Relaxed structures from a DFT study of Nb on Au's site at the 1/2⟨110⟩ 60° dislocation in Au (Fm-3m)

They can include metastable forms and reference structures, such as a clean host or a free molecule. Learned potentials proposed many of the starting structures, and made any amorphous part.

The defect in the dipole's cell (Au629Nb), relaxed in PBEsol with the first 417 atoms held:
630
Lattice="43.9403 0 -0.7218 1.2405 28.2963 0.7132 0 0 8.6613" pbc="T T T"
Au 25.762 1.048 -0.359
Au 20.598 1.246 -0.286
Au 27.482 3.318 -0.309
Au 22.343 3.484 -0.265
Au 42.462 10.467 -0.264
Au 29.203 5.614 -0.243
Au 34.266 5.583 -0.192
Au 24.117 5.735 -0.234
Au 30.933 7.942 -0.177
Au 25.957 8.037 -0.189
Au 40.888 8.031 -0.162
Au 37.557 10.347 -0.157
Au 39.33 5.637 -0.109
Au 35.922 7.942 -0.146
Au 32.637 10.303 -0.128
Au 27.719 10.375 -0.126
Au 29.42 12.727 -0.066
Au 24.541 12.894 -0.036
Au 26.217 15.231 0.034
Au 21.354 15.452 0.074
Au 23.052 17.79 0.144
Au 24.841 20.127 0.2
Au 19.93 20.302 0.224
Au 3.418 10.666 0.269
Au 21.758 22.606 0.272
Au 23.527 24.86 0.304
Au 25.272 27.098 0.326
Au 1.867 8.208 0.388
Au 20.11 27.293 0.397
Au 0.494 5.775 0.713
Au 2.457 1.239 0.805
Au 4.097 3.591 0.917
Au 23.183 1.144 1.118
Au 7.662 1.351 1.085
Au 18.012 1.334 1.193
Au 12.848 1.4 1.218
Au 24.919 3.391 1.15
Au 19.751 3.582 1.217
Au 31.735 5.588 1.218
Au 26.666 5.664 1.198
Au 21.545 5.822 1.233
Au 5.761 5.899 1.224
Au 43.357 8.107 1.224
Au 40.011 10.398 1.245
Au 9.334 3.659 1.262
Au 14.542 3.7 1.284
Au 16.305 5.97 1.303
Au 33.429 7.931 1.283
Au 28.44 7.978 1.257
Au 38.409 7.977 1.301
Au 23.492 8.119 1.263
Au 18.646 8.322 1.307
Au 30.175 10.324 1.317
Au 35.1 10.313 1.308
Au 25.274 10.454 1.323
Au 41.872 5.698 1.374
Au 11.007 5.981 1.366
Au 9.122 8.33 1.445
Au 13.89 8.419 1.369
Au 20.42 10.669 1.357
Au 15.572 10.831 1.417
Au 26.977 12.796 1.392
Au 22.11 13.006 1.426
Au 10.721 10.801 1.496
Au 12.356 13.234 1.533
Au 17.24 13.196 1.471
Au 23.786 15.341 1.499
Au 18.917 15.545 1.533
Au 5.866 10.718 1.619
Au 7.485 13.149 1.627
Au 9.132 15.587 1.625
Au 14.023 15.634 1.564
Au 25.477 17.678 1.568
Au 20.619 17.889 1.6
Au 10.79 18.008 1.618
Au 15.715 18.008 1.606
Au 7.477 20.34 1.625
Au 12.456 20.394 1.639
Au 9.081 22.722 1.625
Au 5.604 24.982 1.56
Au 7.237 27.334 1.633
Au 4.296 8.295 1.67
Au 4.246 15.476 1.737
Au 5.88 17.917 1.686
Au 22.399 20.224 1.661
Au 17.445 20.357 1.665
Au 24.326 22.521 1.693
Au 14.144 22.739 1.703
Au 19.211 22.674 1.725
Au 26.117 24.762 1.71
Au 10.732 25.063 1.705
Au 0.971 10.565 1.813
Au 2.598 13.026 1.765
Au 20.953 24.951 1.775
Au 15.841 25.058 1.786
Au 22.688 27.201 1.808
Au 12.407 27.382 1.825
Au 17.54 27.356 1.858
Au 1.488 3.501 2.22
Au 3.093 5.848 2.314
Au 5.052 1.319 2.366
Au 25.762 1.048 2.528
Au 20.598 1.246 2.601
Au 10.262 1.38 2.627
Au 27.482 3.318 2.578
Au 22.343 3.484 2.622
Au 6.723 3.623 2.591
Au 29.203 5.614 2.644
Au 42.462 10.467 2.623
Au 15.429 1.388 2.66
Au 11.938 3.695 2.737
Au 17.148 3.66 2.698
Au 34.266 5.583 2.695
Au 24.117 5.735 2.653
Au 18.942 5.908 2.709
Au 30.933 7.942 2.711
Au 35.922 7.942 2.741
Au 25.957 8.037 2.698
Au 40.888 8.031 2.725
Au 21.054 8.219 2.725
Au 37.557 10.347 2.73
Au 39.33 5.637 2.779
Au 8.383 5.939 2.796
Au 13.651 5.997 2.784
Au 11.514 8.386 2.846
Au 16.263 8.397 2.781
Au 32.637 10.303 2.759
Au 27.719 10.375 2.761
Au 22.843 10.556 2.78
Au 17.998 10.77 2.828
Au 29.42 12.727 2.821
Au 13.146 10.839 2.897
Au 24.541 12.894 2.851
Au 19.678 13.114 2.891
Au 14.798 13.238 2.943
Au 26.217 15.231 2.922
Au 6.713 8.3 2.967
Au 8.297 10.752 2.992
Au 9.92 13.196 3.019
Au 21.354 15.452 2.961
Au 11.576 15.624 3.033
Au 16.472 15.608 2.99
Au 23.052 17.79 3.031
Au 18.173 17.963 3.049
Au 6.548 22.679 3.028
Au 4.653 27.264 2.984
Au 5.044 13.1 3.134
Au 6.69 15.538 3.118
Au 8.333 17.971 3.086
Au 13.252 18.023 3.052
Au 24.841 20.127 3.087
Au 4.998 20.283 3.091
Au 19.93 20.302 3.111
Au 9.963 20.378 3.069
Au 14.952 20.387 3.098
Au 11.613 22.74 3.112
Au 8.168 25.039 3.072
Au 3.418 10.666 3.156
Au 21.758 22.606 3.159
Au 16.676 22.719 3.165
Au 23.527 24.86 3.191
Au 18.393 25.019 3.232
Au 13.289 25.069 3.204
Au 25.272 27.098 3.213
Au 9.827 27.364 3.191
Au 1.867 8.208 3.275
Au 20.11 27.293 3.284
Au 14.975 27.384 3.3
Au 0.494 5.775 3.6
Au 2.457 1.239 3.692
Au 4.097 3.591 3.804
Au 23.183 1.144 4.005
Au 7.662 1.351 3.972
Au 24.919 3.391 4.037
Au 18.012 1.334 4.08
Au 12.848 1.4 4.105
Au 19.751 3.582 4.104
Au 9.334 3.659 4.149
Au 31.735 5.588 4.105
Au 26.666 5.664 4.085
Au 21.545 5.822 4.12
Au 5.761 5.899 4.111
Au 28.44 7.978 4.144
Au 43.357 8.107 4.111
Au 40.011 10.398 4.132
Au 14.542 3.7 4.171
Au 16.305 5.97 4.191
Au 33.429 7.931 4.17
Au 38.409 7.977 4.188
Au 23.492 8.119 4.15
Au 18.646 8.322 4.194
Au 30.175 10.324 4.204
Au 35.1 10.313 4.195
Au 25.274 10.454 4.21
Au 20.42 10.669 4.245
Au 41.872 5.698 4.261
Au 11.007 5.981 4.253
Au 9.122 8.33 4.332
Au 13.89 8.419 4.257
Au 15.572 10.831 4.304
Au 26.977 12.796 4.279
Au 22.11 13.006 4.313
Au 10.721 10.801 4.383
Au 12.356 13.234 4.42
Au 17.24 13.196 4.358
Au 23.786 15.341 4.386
Au 18.917 15.545 4.42
Au 5.604 24.982 4.447
Au 5.866 10.718 4.506
Au 7.485 13.149 4.514
Au 9.132 15.587 4.512
Au 14.023 15.634 4.451
Au 25.477 17.678 4.455
Au 20.619 17.889 4.487
Au 10.79 18.008 4.505
Au 15.715 18.008 4.493
Au 22.399 20.224 4.548
Au 7.477 20.34 4.512
Au 12.456 20.394 4.526
Au 9.081 22.722 4.512
Au 7.237 27.334 4.52
Au 4.296 8.295 4.557
Au 4.246 15.476 4.624
Au 5.88 17.917 4.573
Au 17.445 20.357 4.552
Au 24.326 22.521 4.58
Au 14.144 22.739 4.59
Au 19.211 22.674 4.612
Au 26.117 24.762 4.597
Au 10.732 25.063 4.592
Au 0.971 10.565 4.7
Au 2.598 13.026 4.652
Au 20.953 24.951 4.662
Au 15.841 25.058 4.673
Au 22.688 27.201 4.695
Au 12.407 27.382 4.712
Au 17.54 27.356 4.746
Au 1.488 3.501 5.107
Au 3.093 5.848 5.201
Au 5.052 1.319 5.253
Au 25.762 1.048 5.415
Au 20.598 1.246 5.488
Au 10.262 1.38 5.514
Au 15.429 1.388 5.547
Au 27.482 3.318 5.465
Au 22.343 3.484 5.51
Au 6.723 3.623 5.478
Au 29.203 5.614 5.531
Au 24.117 5.735 5.54
Au 42.462 10.467 5.51
Au 11.938 3.695 5.624
Au 17.148 3.66 5.586
Au 34.266 5.583 5.582
Au 18.942 5.908 5.596
Au 30.933 7.942 5.598
Au 35.922 7.942 5.628
Au 25.957 8.037 5.586
Au 40.888 8.031 5.612
Au 21.054 8.219 5.612
Au 32.637 10.303 5.647
Au 37.557 10.347 5.617
Au 27.719 10.375 5.648
Au 39.33 5.637 5.666
Au 8.383 5.94 5.683
Au 13.651 5.997 5.671
Au 11.514 8.386 5.733
Au 16.263 8.397 5.668
Au 22.843 10.556 5.667
Au 17.998 10.77 5.715
Au 29.42 12.727 5.709
Au 24.541 12.894 5.738
Au 13.145 10.839 5.784
Au 19.678 13.114 5.778
Au 14.798 13.238 5.83
Au 26.217 15.231 5.809
Au 21.354 15.452 5.848
Au 6.713 8.3 5.855
Au 8.297 10.752 5.879
Au 9.92 13.196 5.906
Au 11.576 15.624 5.92
Au 16.472 15.608 5.877
Au 23.052 17.79 5.918
Au 13.252 18.023 5.939
Au 18.173 17.963 5.936
Au 6.548 22.679 5.916
Au 4.653 27.264 5.871
Au 3.418 10.666 6.043
Au 5.044 13.1 6.021
Au 6.69 15.538 6.005
Au 8.333 17.971 5.973
Au 24.841 20.127 5.974
Au 4.998 20.283 5.978
Au 19.93 20.302 5.998
Au 9.963 20.378 5.956
Au 14.952 20.387 5.985
Au 21.758 22.606 6.046
Au 11.613 22.74 5.999
Au 8.168 25.039 5.959
Au 16.676 22.719 6.052
Au 23.527 24.86 6.078
Au 18.393 25.019 6.119
Au 13.289 25.069 6.091
Au 25.272 27.098 6.1
Au 9.827 27.364 6.078
Au 1.867 8.208 6.162
Au 20.11 27.293 6.171
Au 14.975 27.384 6.187
Au 0.494 5.775 6.487
Au 2.457 1.239 6.579
Au 4.097 3.591 6.692
Au 23.183 1.144 6.893
Au 7.662 1.351 6.859
Au 24.919 3.391 6.925
Au 18.012 1.334 6.968
Au 12.848 1.4 6.992
Au 19.751 3.582 6.991
Au 9.334 3.659 7.037
Au 31.735 5.588 6.992
Au 26.666 5.664 6.973
Au 21.545 5.822 7.007
Au 5.761 5.899 6.998
Au 28.44 7.978 7.031
Au 23.492 8.119 7.038
Au 43.357 8.107 6.999
Au 40.011 10.398 7.019
Au 14.542 3.7 7.058
Au 41.872 5.698 7.149
Au 11.007 5.981 7.14
Au 16.305 5.97 7.078
Au 33.429 7.931 7.057
Au 38.409 7.977 7.075
Au 18.646 8.322 7.081
Au 13.89 8.419 7.144
Au 30.175 10.324 7.091
Au 35.1 10.313 7.083
Au 25.274 10.454 7.098
Au 20.42 10.669 7.131
Au 9.122 8.33 7.219
Au 15.572 10.831 7.191
Au 26.977 12.796 7.167
Au 22.11 13.006 7.2
Au 17.24 13.196 7.245
Au 10.721 10.801 7.27
Au 12.356 13.234 7.307
Au 23.786 15.341 7.274
Au 18.917 15.545 7.307
Au 14.023 15.634 7.338
Au 25.477 17.678 7.343
Au 5.604 24.982 7.334
Au 4.296 8.295 7.444
Au 5.866 10.718 7.393
Au 7.485 13.149 7.402
Au 9.132 15.587 7.399
Au 20.619 17.889 7.374
Au 10.79 18.008 7.392
Au 15.715 18.008 7.38
Au 22.399 20.224 7.435
Au 7.477 20.34 7.399
Au 12.456 20.394 7.413
Au 17.445 20.357 7.439
Au 9.081 22.722 7.399
Au 7.237 27.334 7.407
Au 2.598 13.026 7.539
Au 4.246 15.476 7.511
Au 5.88 17.917 7.461
Au 24.326 22.521 7.468
Au 14.144 22.739 7.477
Au 19.211 22.674 7.499
Au 26.117 24.762 7.485
Au 20.953 24.951 7.549
Au 10.732 25.063 7.479
Au 0.971 10.565 7.586
Au 15.841 25.058 7.56
Au 22.688 27.201 7.582
Au 12.407 27.382 7.599
Au 17.54 27.356 7.633
Au 1.488 3.502 7.994
Au 5.052 1.319 8.14
Au 3.093 5.848 8.088
Au 10.262 1.38 8.401
Au 15.429 1.388 8.434
Au 6.723 3.623 8.365
Au 11.938 3.695 8.511
Au 17.148 3.66 8.472
Au 18.942 5.908 8.483
Au 21.054 8.219 8.499
Au 8.383 5.939 8.569
Au 13.651 5.997 8.558
Au 11.514 8.386 8.62
Au 16.263 8.397 8.555
Au 22.843 10.556 8.554
Au 17.998 10.77 8.602
Au 6.713 8.3 8.741
Au 13.146 10.839 8.671
Au 19.678 13.114 8.665
Au 14.798 13.238 8.717
Au 8.297 10.752 8.766
Au 9.92 13.196 8.793
Au 11.576 15.624 8.807
Au 16.472 15.608 8.764
Au 13.252 18.023 8.826
Au 18.173 17.963 8.823
Au 9.963 20.378 8.843
Au 6.548 22.679 8.802
Au 8.168 25.039 8.846
Au 4.653 27.264 8.757
Au 5.044 13.1 8.908
Au 6.69 15.538 8.892
Au 8.333 17.971 8.86
Au 4.998 20.283 8.865
Au 14.952 20.387 8.872
Au 11.613 22.74 8.886
Au 16.676 22.719 8.939
Au 18.393 25.019 9.006
Au 13.289 25.069 8.977
Au 9.827 27.364 8.965
Au 14.975 27.384 9.074
Au 30.896 0.941 -0.377
Au 36.042 0.963 -0.287
Au 32.585 3.252 -0.286
Au 44.093 12.923 -0.32
Au 37.705 3.283 -0.163
Au 39.202 12.78 -0.185
Au 40.847 15.213 -0.196
Au 42.469 17.652 -0.212
Au 41.229 1.057 -0.076
Au 34.317 12.699 -0.104
Au 35.974 15.123 -0.087
Au 37.596 17.57 -0.055
Au 42.847 3.415 -0.025
Au 31.096 15.096 -0.014
Au 32.753 17.486 0.033
Au 39.169 20.043 -0.014
Au 27.899 17.572 0.099
Au 29.631 19.94 0.148
Au 34.364 19.926 0.089
Au 32.228 22.326 0.147
Nb 37.494 22.37 0.144
Au 26.925 22.435 0.218
Au 33.911 24.628 0.193
Au 28.722 24.675 0.229
Au 39.118 24.688 0.296
Au 30.443 26.94 0.268
Au 35.608 26.936 0.288
Au 1.799 15.386 0.371
Au 42.739 22.468 0.524
Au 40.817 27.007 0.52
Au 44.374 24.805 0.674
Au 33.466 0.939 1.091
Au 28.333 0.976 1.067
Au 30.034 3.271 1.136
Au 35.141 3.263 1.206
Au 41.647 12.838 1.198
Au 43.293 15.287 1.173
Au 38.636 0.988 1.264
Au 36.798 5.599 1.293
Au 36.76 12.732 1.307
Au 38.408 15.168 1.308
Au 40.026 17.599 1.32
Au 41.595 20.026 1.289
Au 43.807 1.139 1.445
Au 40.271 3.333 1.353
Au 31.867 12.692 1.362
Au 33.534 15.084 1.397
Au 35.175 17.513 1.442
Au 28.654 15.141 1.456
Au 30.323 17.502 1.512
Au 36.776 20.008 1.489
Au 34.921 22.338 1.547
Au 4 22.616 1.54
Au 2.064 27.167 1.463
Au 32 19.907 1.565
Au 27.251 20.024 1.622
Au 29.559 22.363 1.627
Au 40.037 22.406 1.641
Au 31.327 24.623 1.648
Au 36.557 24.645 1.637
Au 2.533 20.203 1.714
Au 33.024 26.923 1.709
Au 27.86 27.004 1.734
Au 38.209 26.977 1.813
Au 0.979 17.742 1.851
Au 41.759 24.727 1.943
Au 43.413 27.073 2.094
Au 30.898 0.942 2.509
Au 36.041 0.962 2.597
Au 32.583 3.261 2.597
Au 44.093 12.924 2.567
Au 44.024 20.098 2.562
Au 37.705 3.282 2.723
Au 39.203 12.777 2.701
Au 40.848 15.212 2.692
Au 42.469 17.649 2.676
Au 41.221 1.05 2.811
Au 34.316 12.697 2.784
Au 35.974 15.119 2.802
Au 37.594 17.56 2.834
Au 42.843 3.409 2.862
Au 31.096 15.094 2.872
Au 32.751 17.488 2.921
Au 39.183 20.003 2.887
Au 1.429 22.537 2.902
Au 3.028 24.899 2.934
Au 27.899 17.572 2.986
Au 29.634 19.939 3.039
Au 34.38 19.935 2.974
Au 32.236 22.333 3.031
Au 37.485 22.38 3.001
Au 26.924 22.435 3.106
Au 33.944 24.627 3.076
Au 28.723 24.676 3.117
Au 3.427 17.845 3.201
Au 39.158 24.708 3.199
Au 30.444 26.941 3.156
Au 35.61 26.943 3.175
Au 1.799 15.387 3.258
Au 42.746 22.471 3.402
Au 40.819 27.006 3.405
Au 44.383 24.808 3.559
Au 28.332 0.977 3.953
Au 33.458 0.955 3.976
Au 30.034 3.272 4.024
Au 35.141 3.26 4.094
Au 41.648 12.833 4.085
Au 43.293 15.289 4.06
Au 38.635 0.99 4.152
Au 40.272 3.334 4.24
Au 36.798 5.598 4.18
Au 31.869 12.695 4.25
Au 36.761 12.731 4.193
Au 38.411 15.157 4.197
Au 40.024 17.597 4.211
Au 41.607 20.025 4.18
Au 43.809 1.14 4.333
Au 28.655 15.143 4.342
Au 33.538 15.093 4.284
Au 35.177 17.522 4.325
Au 2.067 27.169 4.349
Au 30.325 17.504 4.4
Au 36.764 19.992 4.39
Au 4.008 22.616 4.425
Au 32.01 19.916 4.45
Au 27.248 20.023 4.507
Au 34.873 22.341 4.452
Au 29.566 22.367 4.513
Au 40.108 22.416 4.545
Au 31.337 24.625 4.534
Au 36.539 24.665 4.544
Au 2.53 20.205 4.599
Au 33.029 26.925 4.595
Au 27.858 27.005 4.62
Au 0.979 17.745 4.739
Au 38.203 26.981 4.698
Au 41.777 24.734 4.831
Au 43.419 27.075 4.981
Au 30.896 0.942 5.397
Au 36.043 0.962 5.487
Au 32.584 3.258 5.491
Au 44.093 12.926 5.454
Au 44.031 20.101 5.455
Au 37.705 3.282 5.611
Au 39.203 12.775 5.593
Au 40.849 15.214 5.576
Au 42.471 17.652 5.565
Au 41.225 1.054 5.698
Au 42.845 3.412 5.748
Au 34.315 12.698 5.671
Au 35.973 15.122 5.688
Au 37.596 17.568 5.72
Au 39.186 20.013 5.744
Au 31.097 15.094 5.76
Au 32.752 17.49 5.809
Au 1.436 22.539 5.785
Au 3.03 24.901 5.824
Au 27.899 17.571 5.872
Au 29.633 19.94 5.919
Au 34.383 19.939 5.871
Au 32.246 22.333 5.926
Au 37.509 22.391 5.936
Au 26.927 22.436 5.993
Au 33.946 24.629 5.97
Au 28.723 24.677 6.004
Au 30.444 26.942 6.041
Au 1.799 15.387 6.145
Au 3.428 17.845 6.087
Au 39.165 24.717 6.055
Au 35.61 26.947 6.061
Au 42.749 22.472 6.296
Au 40.825 27.012 6.293
Au 44.375 24.806 6.447
Au 28.333 0.976 6.841
Au 33.466 0.939 6.864
Au 30.034 3.271 6.911
Au 43.292 15.288 6.949
Au 38.636 0.99 7.041
Au 35.141 3.262 6.981
Au 41.648 12.839 6.971
Au 40.271 3.332 7.128
Au 36.798 5.598 7.067
Au 31.868 12.692 7.137
Au 36.76 12.731 7.08
Au 38.408 15.171 7.081
Au 40.028 17.602 7.099
Au 41.596 20.038 7.069
Au 43.808 1.139 7.22
Au 28.654 15.141 7.229
Au 33.536 15.087 7.171
Au 35.177 17.52 7.209
Au 2.066 27.168 7.238
Au 30.322 17.501 7.286
Au 31.998 19.907 7.334
Au 36.779 20.019 7.29
Au 4.001 22.617 7.314
Au 27.251 20.022 7.393
Au 34.938 22.348 7.358
Au 29.563 22.363 7.398
Au 40.058 22.429 7.444
Au 31.329 24.624 7.417
Au 36.569 24.651 7.449
Au 2.535 20.204 7.489
Au 33.024 26.924 7.479
Au 27.859 27.004 7.508
Au 0.98 17.743 7.626
Au 38.212 26.982 7.586
Au 41.761 24.734 7.724
Au 43.415 27.073 7.87
Au 44.029 20.1 8.338
Au 1.428 22.538 8.675
Au 3.025 24.899 8.709
Au 3.429 17.843 8.975
